Relaxed structures from a DFT study of WCl5 adsorbed on bare Ru(0001)

They can include metastable forms and reference structures, such as a clean host or a free molecule. Learned potentials proposed many of the starting structures, and made any amorphous part.

A slab (Cl5Ru64W, net moment 0.6 μB), relaxed in r2SCAN+rVV10 with the first 32 atoms held:
70
Lattice="10.788 0 0 -5.394 9.3427 0 0 0 27" pbc="T T F"
Ru 0 1.557 5
Ru 2.697 1.557 5
Ru 5.394 1.557 5
Ru 8.091 1.557 5
Ru -1.349 3.893 5
Ru 1.349 3.893 5
Ru 4.045 3.893 5
Ru 6.743 3.893 5
Ru -2.697 6.229 5
Ru 0 6.229 5
Ru 2.697 6.229 5
Ru 5.394 6.229 5
Ru -4.045 8.564 5
Ru -1.349 8.564 5
Ru 1.349 8.564 5
Ru 4.045 8.564 5
Ru 1.349 0.779 7.126
Ru 4.045 0.779 7.126
Ru 6.743 0.779 7.126
Ru 9.44 0.779 7.126
Ru 0 3.114 7.126
Ru 2.697 3.114 7.126
Ru 5.394 3.114 7.126
Ru 8.091 3.114 7.126
Ru -1.349 5.45 7.126
Ru 1.349 5.45 7.126
Ru 4.045 5.45 7.126
Ru 6.743 5.45 7.126
Ru -2.697 7.786 7.126
Ru 0 7.786 7.126
Ru 2.697 7.786 7.126
Ru 5.394 7.786 7.126
Ru 0.007 1.531 9.193
Ru 5.401 1.554 9.248
Ru 1.375 3.9 9.193
Ru 2.711 6.237 9.245
Ru 4.045 8.548 9.245
Ru -1.342 8.56 9.248
Ru 2.706 1.552 9.266
Ru 8.097 1.556 9.269
Ru -1.349 3.893 9.253
Ru 4.054 3.879 9.261
Ru 6.764 3.888 9.255
Ru -2.682 6.213 9.255
Ru 0.003 6.224 9.269
Ru 5.407 6.221 9.267
Ru -4.029 8.564 9.261
Ru 1.353 8.562 9.263
Ru 0.031 3.097 11.22
Ru 9.451 0.748 11.302
Ru 1.321 0.796 11.321
Ru 4.067 0.766 11.301
Ru 6.723 0.751 11.295
Ru 2.668 3.13 11.321
Ru 5.381 3.124 11.287
Ru 1.381 5.456 11.301
Ru 4.084 5.463 11.281
Ru 6.709 5.47 11.299
Ru 5.402 7.746 11.281
Ru -2.712 7.793 11.287
Ru 0.015 7.817 11.295
Ru 2.694 7.788 11.289
Ru 8.045 3.079 11.401
Ru -1.34 5.508 11.402
Cl -0.141 1.074 13.444
Cl 1.7 4.259 13.443
W -0.815 3.587 13.468
Cl 7.706 2.932 13.772
Cl -1.385 5.878 13.771
Cl -0.362 3.328 15.749

A slab (Cl5Ru64W, net moment 0.6 μB), relaxed in r2SCAN+rVV10 with the first 32 atoms held:
70
Lattice="10.788 0 0 -5.394 9.3427 0 0 0 27" pbc="T T F"
Ru 0 1.557 5
Ru 2.697 1.557 5
Ru 5.394 1.557 5
Ru 8.091 1.557 5
Ru -1.349 3.893 5
Ru 1.349 3.893 5
Ru 4.045 3.893 5
Ru 6.743 3.893 5
Ru -2.697 6.229 5
Ru 0 6.229 5
Ru 2.697 6.229 5
Ru 5.394 6.229 5
Ru -4.045 8.564 5
Ru -1.349 8.564 5
Ru 1.349 8.564 5
Ru 4.045 8.564 5
Ru 1.349 0.779 7.126
Ru 4.045 0.779 7.126
Ru 6.743 0.779 7.126
Ru 9.44 0.779 7.126
Ru 0 3.114 7.126
Ru 2.697 3.114 7.126
Ru 5.394 3.114 7.126
Ru 8.091 3.114 7.126
Ru -1.349 5.45 7.126
Ru 1.349 5.45 7.126
Ru 4.045 5.45 7.126
Ru 6.743 5.45 7.126
Ru -2.697 7.786 7.126
Ru 0 7.786 7.126
Ru 2.697 7.786 7.126
Ru 5.394 7.786 7.126
Ru 2.702 1.558 9.244
Ru 8.101 1.556 9.246
Ru -1.342 3.885 9.249
Ru 1.356 3.884 9.248
Ru -2.692 6.227 9.244
Ru 0.008 6.231 9.241
Ru 2.706 6.226 9.245
Ru 5.401 6.191 9.18
Ru -4.023 8.574 9.235
Ru 1.356 8.565 9.25
Ru 4.035 8.575 9.236
Ru 0.009 1.543 9.273
Ru 5.403 1.553 9.271
Ru 4.05 3.89 9.271
Ru 6.751 3.891 9.271
Ru -1.339 8.567 9.252
Ru 5.397 7.787 11.209
Ru 4.078 0.792 11.291
Ru 6.719 0.795 11.293
Ru 0.007 3.148 11.285
Ru 2.711 3.131 11.29
Ru 5.4 3.096 11.3
Ru 8.083 3.128 11.288
Ru -1.317 5.434 11.283
Ru 1.32 5.428 11.284
Ru 4.029 5.476 11.318
Ru 6.768 5.476 11.319
Ru -2.66 7.744 11.312
Ru 2.666 7.741 11.314
Ru 0.005 7.79 11.283
Ru 1.371 0.81 11.414
Ru 9.428 0.808 11.41
Cl -3.591 6.896 13.445
Cl 3.616 6.913 13.443
W 5.422 8.729 13.487
Cl 1.727 1.028 13.775
Cl 9.115 1.028 13.779
Cl 5.415 8.246 15.779

A slab (Cl5Ru64W), relaxed in r2SCAN+rVV10 with the first 32 atoms held:
70
Lattice="10.788 0 0 -5.394 9.3427 0 0 0 27" pbc="T T F"
Ru 0 1.557 5
Ru 2.697 1.557 5
Ru 5.394 1.557 5
Ru 8.091 1.557 5
Ru -1.349 3.893 5
Ru 1.349 3.893 5
Ru 4.045 3.893 5
Ru 6.743 3.893 5
Ru -2.697 6.229 5
Ru 0 6.229 5
Ru 2.697 6.229 5
Ru 5.394 6.229 5
Ru -4.045 8.564 5
Ru -1.349 8.564 5
Ru 1.349 8.564 5
Ru 4.045 8.564 5
Ru 1.349 0.779 7.126
Ru 4.045 0.779 7.126
Ru 6.743 0.779 7.126
Ru 9.44 0.779 7.126
Ru 0 3.114 7.126
Ru 2.697 3.114 7.126
Ru 5.394 3.114 7.126
Ru 8.091 3.114 7.126
Ru -1.349 5.45 7.126
Ru 1.349 5.45 7.126
Ru 4.045 5.45 7.126
Ru 6.743 5.45 7.126
Ru -2.697 7.786 7.126
Ru 0 7.786 7.126
Ru 2.697 7.786 7.126
Ru 5.394 7.786 7.126
Ru 2.712 1.545 9.236
Ru -0.013 1.563 9.196
Ru -1.347 3.881 9.238
Ru 1.361 3.884 9.246
Ru 4.05 3.891 9.242
Ru 6.756 3.878 9.248
Ru -2.685 6.221 9.243
Ru 0.008 6.216 9.238
Ru 2.706 6.231 9.243
Ru 4.067 8.559 9.247
Ru 5.404 1.542 9.261
Ru 8.085 1.553 9.255
Ru 5.414 6.234 9.259
Ru -4.023 8.554 9.267
Ru -1.359 8.56 9.278
Ru 1.37 8.569 9.252
Ru 6.747 0.772 11.284
Ru 9.429 0.776 11.322
Ru 1.302 0.939 11.338
Ru 0.009 3.14 11.281
Ru 2.669 3.13 11.287
Ru 5.41 3.121 11.292
Ru 8.117 3.084 11.277
Ru -1.321 5.421 11.292
Ru 1.373 5.426 11.272
Ru 4.051 5.446 11.303
Ru 6.731 5.407 11.297
Ru 0.038 7.754 11.297
Ru 2.695 7.777 11.276
Ru 4.056 0.804 11.361
Ru 5.372 7.782 11.37
Ru -2.622 7.705 11.457
Cl 5.397 4.654 13.234
W -3.638 9.036 13.222
Cl -1.158 6.837 13.256
Cl 4.652 8.878 13.42
Cl 3.803 0.818 13.787
Cl -3.784 8.321 15.441

A slab (Cl5Ru64W), relaxed in r2SCAN+rVV10 with the first 32 atoms held:
70
Lattice="10.788 0 0 -5.394 9.3427 0 0 0 27" pbc="T T F"
Ru 0 1.557 5
Ru 2.697 1.557 5
Ru 5.394 1.557 5
Ru 8.091 1.557 5
Ru -1.349 3.893 5
Ru 1.349 3.893 5
Ru 4.045 3.893 5
Ru 6.743 3.893 5
Ru -2.697 6.229 5
Ru 0 6.229 5
Ru 2.697 6.229 5
Ru 5.394 6.229 5
Ru -4.045 8.564 5
Ru -1.349 8.564 5
Ru 1.349 8.564 5
Ru 4.045 8.564 5
Ru 1.349 0.779 7.126
Ru 4.045 0.779 7.126
Ru 6.743 0.779 7.126
Ru 9.44 0.779 7.126
Ru 0 3.114 7.126
Ru 2.697 3.114 7.126
Ru 5.394 3.114 7.126
Ru 8.091 3.114 7.126
Ru -1.349 5.45 7.126
Ru 1.349 5.45 7.126
Ru 4.045 5.45 7.126
Ru 6.743 5.45 7.126
Ru -2.697 7.786 7.126
Ru 0 7.786 7.126
Ru 2.697 7.786 7.126
Ru 5.394 7.786 7.126
Ru 2.707 1.544 9.243
Ru 8.098 1.546 9.248
Ru 5.402 1.553 9.249
Ru -1.346 3.886 9.241
Ru 1.347 3.889 9.219
Ru 0.016 6.242 9.205
Ru 2.7 6.223 9.245
Ru 5.394 6.232 9.207
Ru 0.007 1.548 9.253
Ru 4.055 3.881 9.252
Ru 6.755 3.908 9.269
Ru -2.69 6.207 9.263
Ru -1.345 8.549 9.261
Ru -4.042 8.551 9.276
Ru 1.356 8.571 9.257
Ru 4.052 8.573 9.255
Ru 1.336 0.761 11.279
Ru 4.078 0.788 11.282
Ru 6.736 0.765 11.286
Ru 9.444 0.766 11.284
Ru 0.029 3.115 11.309
Ru 2.696 3.102 11.302
Ru 5.381 3.082 11.283
Ru 8.072 3.098 11.333
Ru 1.354 5.442 11.306
Ru 4.059 5.458 11.27
Ru 0.04 7.807 11.287
Ru 2.674 7.813 11.275
Ru 5.367 7.806 11.308
Ru -1.241 5.448 11.37
Ru 6.651 5.424 11.429
Ru -2.682 7.841 11.387
Cl 1.42 3.868 13.226
W -2.37 5.709 13.292
Cl 5.209 6.251 13.27
Cl 7.86 3.386 13.746
Cl -2.602 8.011 13.805
Cl -1.054 5.489 15.192

A slab (Cl5Ru64W, net moment 0.4 μB), relaxed in rev-vdW-DF2 with the first 32 atoms held:
70
Lattice="10.8452 0 0 -5.4226 9.3922 0 0 0 27.1431" pbc="T T F"
Ru 0 1.565 5.026
Ru 2.711 1.565 5.026
Ru 5.423 1.565 5.026
Ru 8.134 1.565 5.026
Ru -1.356 3.914 5.026
Ru 1.356 3.914 5.026
Ru 4.066 3.914 5.026
Ru 6.779 3.914 5.026
Ru -2.711 6.262 5.026
Ru 0 6.262 5.026
Ru 2.711 6.262 5.026
Ru 5.423 6.262 5.026
Ru -4.066 8.609 5.026
Ru -1.356 8.609 5.026
Ru 1.356 8.609 5.026
Ru 4.066 8.609 5.026
Ru 1.356 0.783 7.164
Ru 4.066 0.783 7.164
Ru 6.779 0.783 7.164
Ru 9.49 0.783 7.164
Ru 0 3.131 7.164
Ru 2.711 3.131 7.164
Ru 5.423 3.131 7.164
Ru 8.134 3.131 7.164
Ru -1.356 5.479 7.164
Ru 1.356 5.479 7.164
Ru 4.066 5.479 7.164
Ru 6.779 5.479 7.164
Ru -2.711 7.827 7.164
Ru 0 7.827 7.164
Ru 2.711 7.827 7.164
Ru 5.423 7.827 7.164
Ru -1.383 8.626 9.227
Ru 0.007 1.561 9.318
Ru 2.722 1.562 9.319
Ru 5.429 1.56 9.294
Ru 8.146 1.562 9.298
Ru -1.346 3.905 9.298
Ru 1.363 3.91 9.295
Ru 4.069 3.912 9.293
Ru 6.793 3.905 9.289
Ru 0.013 6.239 9.281
Ru -2.703 6.259 9.294
Ru 2.705 6.265 9.323
Ru 5.425 6.261 9.293
Ru -4.058 8.602 9.319
Ru 1.382 8.61 9.281
Ru 4.074 8.605 9.295
Ru 2.724 3.112 11.348
Ru 8.142 3.126 11.349
Ru 5.424 3.167 11.346
Ru 4.103 5.458 11.343
Ru 6.747 5.46 11.346
Ru 0 7.826 11.261
Ru 5.446 7.825 11.348
Ru 1.345 0.789 11.363
Ru 4.105 0.79 11.383
Ru 6.77 0.829 11.368
Ru 9.521 0.798 11.353
Ru 0.002 3.096 11.353
Ru -1.399 5.462 11.368
Ru -2.698 7.79 11.383
Ru 1.378 5.451 11.486
Ru 2.747 7.822 11.486
Cl 5.571 0.413 13.495
Cl -1.636 6.711 13.495
W 0.851 7.339 13.527
Cl 1.401 5.05 13.858
Cl 3.107 8.01 13.856
Cl 0.408 7.595 15.829

A slab (Cl5Ru64W, net moment 0.7 μB), relaxed in vdW-DF2 with the first 32 atoms held:
70
Lattice="11.1785 0 0 -5.5893 9.6809 0 0 0 27.9774" pbc="T T F"
Ru 0 1.613 5.181
Ru 2.795 1.613 5.181
Ru 5.589 1.613 5.181
Ru 8.384 1.613 5.181
Ru -1.398 4.034 5.181
Ru 1.398 4.034 5.181
Ru 4.191 4.034 5.181
Ru 6.987 4.034 5.181
Ru -2.795 6.455 5.181
Ru 0 6.455 5.181
Ru 2.795 6.455 5.181
Ru 5.589 6.455 5.181
Ru -4.191 8.874 5.181
Ru -1.398 8.874 5.181
Ru 1.398 8.874 5.181
Ru 4.191 8.874 5.181
Ru 1.398 0.807 7.384
Ru 4.191 0.807 7.384
Ru 6.987 0.807 7.384
Ru 9.782 0.807 7.384
Ru 0 3.227 7.384
Ru 2.795 3.227 7.384
Ru 5.589 3.227 7.384
Ru 8.384 3.227 7.384
Ru -1.398 5.647 7.384
Ru 1.398 5.647 7.384
Ru 4.191 5.647 7.384
Ru 6.987 5.647 7.384
Ru -2.795 8.068 7.384
Ru 0 8.068 7.384
Ru 2.795 8.068 7.384
Ru 5.589 8.068 7.384
Ru -1.418 8.886 9.514
Ru 0.006 1.61 9.601
Ru 2.805 1.609 9.607
Ru 5.596 1.609 9.576
Ru 8.393 1.61 9.585
Ru -1.389 4.028 9.585
Ru 1.406 4.031 9.581
Ru 4.192 4.034 9.575
Ru 7 4.026 9.571
Ru 0.014 6.434 9.576
Ru -2.787 6.451 9.576
Ru 2.783 6.461 9.614
Ru 5.59 6.454 9.575
Ru -4.182 8.868 9.606
Ru 1.422 8.872 9.576
Ru 4.199 8.868 9.581
Ru 0.01 8.062 11.636
Ru 1.382 0.816 11.707
Ru 4.223 0.819 11.719
Ru 9.815 0.826 11.694
Ru 6.974 0.866 11.713
Ru 0 3.188 11.694
Ru 2.809 3.206 11.69
Ru 8.392 3.223 11.691
Ru 5.586 3.27 11.684
Ru -1.455 5.629 11.713
Ru 4.227 5.627 11.684
Ru 6.948 5.629 11.684
Ru -2.789 8.035 11.719
Ru 5.614 8.065 11.69
Ru 1.421 5.612 11.836
Ru 2.837 8.064 11.837
Cl 5.783 0.463 13.98
Cl -1.706 6.86 13.98
W 0.83 7.584 13.999
Cl 1.411 5.239 14.317
Cl 3.154 8.249 14.318
Cl 0.374 7.846 16.34

A slab (Cl5Ru64W), relaxed in rev-vdW-DF2 with the first 32 atoms held:
70
Lattice="10.8452 0 0 -5.4226 9.3922 0 0 0 27.1431" pbc="T T F"
Ru 0 1.565 5.026
Ru 2.711 1.565 5.026
Ru 5.423 1.565 5.026
Ru 8.134 1.565 5.026
Ru -1.356 3.914 5.026
Ru 1.356 3.914 5.026
Ru 4.066 3.914 5.026
Ru 6.779 3.914 5.026
Ru -2.711 6.262 5.026
Ru 0 6.262 5.026
Ru 2.711 6.262 5.026
Ru 5.423 6.262 5.026
Ru -4.066 8.609 5.026
Ru -1.356 8.609 5.026
Ru 1.356 8.609 5.026
Ru 4.066 8.609 5.026
Ru 1.356 0.783 7.164
Ru 4.066 0.783 7.164
Ru 6.779 0.783 7.164
Ru 9.49 0.783 7.164
Ru 0 3.131 7.164
Ru 2.711 3.131 7.164
Ru 5.423 3.131 7.164
Ru 8.134 3.131 7.164
Ru -1.356 5.479 7.164
Ru 1.356 5.479 7.164
Ru 4.066 5.479 7.164
Ru 6.779 5.479 7.164
Ru -2.711 7.827 7.164
Ru 0 7.827 7.164
Ru 2.711 7.827 7.164
Ru 5.423 7.827 7.164
Ru 0.008 1.557 9.3
Ru 2.72 1.553 9.291
Ru 5.429 1.563 9.296
Ru 8.14 1.555 9.296
Ru -1.353 3.907 9.29
Ru 1.354 3.91 9.267
Ru 4.077 3.903 9.3
Ru 6.789 3.929 9.316
Ru -2.705 6.241 9.312
Ru 0.015 6.275 9.255
Ru 2.714 6.256 9.293
Ru 5.422 6.265 9.257
Ru -4.063 8.598 9.323
Ru -1.354 8.595 9.309
Ru 1.363 8.616 9.303
Ru 4.072 8.62 9.301
Ru 1.343 0.767 11.341
Ru 4.098 0.796 11.343
Ru 6.771 0.77 11.347
Ru 9.496 0.771 11.345
Ru 5.408 3.097 11.345
Ru 4.078 5.486 11.333
Ru 0.041 7.848 11.348
Ru 2.686 7.854 11.336
Ru 0.027 3.129 11.37
Ru 2.714 3.117 11.365
Ru 8.116 3.116 11.394
Ru -1.25 5.475 11.426
Ru 1.362 5.477 11.366
Ru -2.697 7.881 11.448
Ru 5.395 7.851 11.368
Ru 6.69 5.452 11.486
Cl 1.423 3.895 13.282
Cl 5.243 6.297 13.323
W -2.384 5.738 13.368
Cl 7.919 3.404 13.81
Cl -2.613 8.048 13.873
Cl -1.06 5.517 15.272

A slab (Cl5Ru64W), relaxed in vdW-DF2 with the first 32 atoms held:
70
Lattice="11.1785 0 0 -5.5893 9.6809 0 0 0 27.9774" pbc="T T F"
Ru 0 1.613 5.181
Ru 2.795 1.613 5.181
Ru 5.589 1.613 5.181
Ru 8.384 1.613 5.181
Ru -1.398 4.034 5.181
Ru 1.398 4.034 5.181
Ru 4.191 4.034 5.181
Ru 6.987 4.034 5.181
Ru -2.795 6.455 5.181
Ru 0 6.455 5.181
Ru 2.795 6.455 5.181
Ru 5.589 6.455 5.181
Ru -4.191 8.874 5.181
Ru -1.398 8.874 5.181
Ru 1.398 8.874 5.181
Ru 4.191 8.874 5.181
Ru 1.398 0.807 7.384
Ru 4.191 0.807 7.384
Ru 6.987 0.807 7.384
Ru 9.782 0.807 7.384
Ru 0 3.227 7.384
Ru 2.795 3.227 7.384
Ru 5.589 3.227 7.384
Ru 8.384 3.227 7.384
Ru -1.398 5.647 7.384
Ru 1.398 5.647 7.384
Ru 4.191 5.647 7.384
Ru 6.987 5.647 7.384
Ru -2.795 8.068 7.384
Ru 0 8.068 7.384
Ru 2.795 8.068 7.384
Ru 5.589 8.068 7.384
Ru 0.017 6.465 9.536
Ru 5.588 6.455 9.534
Ru 0.006 1.607 9.584
Ru 2.805 1.601 9.575
Ru 5.596 1.612 9.576
Ru 8.389 1.603 9.581
Ru -1.398 4.03 9.581
Ru 1.395 4.032 9.552
Ru 4.202 4.023 9.586
Ru 7.003 4.06 9.613
Ru -2.79 6.428 9.612
Ru 2.795 6.446 9.582
Ru -4.19 8.862 9.608
Ru -1.394 8.861 9.592
Ru 1.403 8.881 9.585
Ru 4.199 8.886 9.585
Ru 1.384 0.787 11.679
Ru 4.223 0.82 11.683
Ru 6.976 0.791 11.689
Ru 9.788 0.792 11.687
Ru 0.031 3.226 11.709
Ru 2.801 3.209 11.706
Ru 5.572 3.19 11.686
Ru 8.362 3.193 11.743
Ru 1.4 5.644 11.714
Ru 4.208 5.652 11.672
Ru 0.041 8.087 11.684
Ru 2.764 8.101 11.675
Ru 5.562 8.089 11.705
Ru -1.284 5.644 11.816
Ru -2.78 8.132 11.777
Ru 6.893 5.622 11.886
Cl 1.504 3.994 13.742
W -2.465 5.828 13.79
Cl 5.289 6.501 13.803
Cl 8.236 3.439 14.272
Cl -2.74 8.188 14.314
Cl -1.109 5.675 15.747
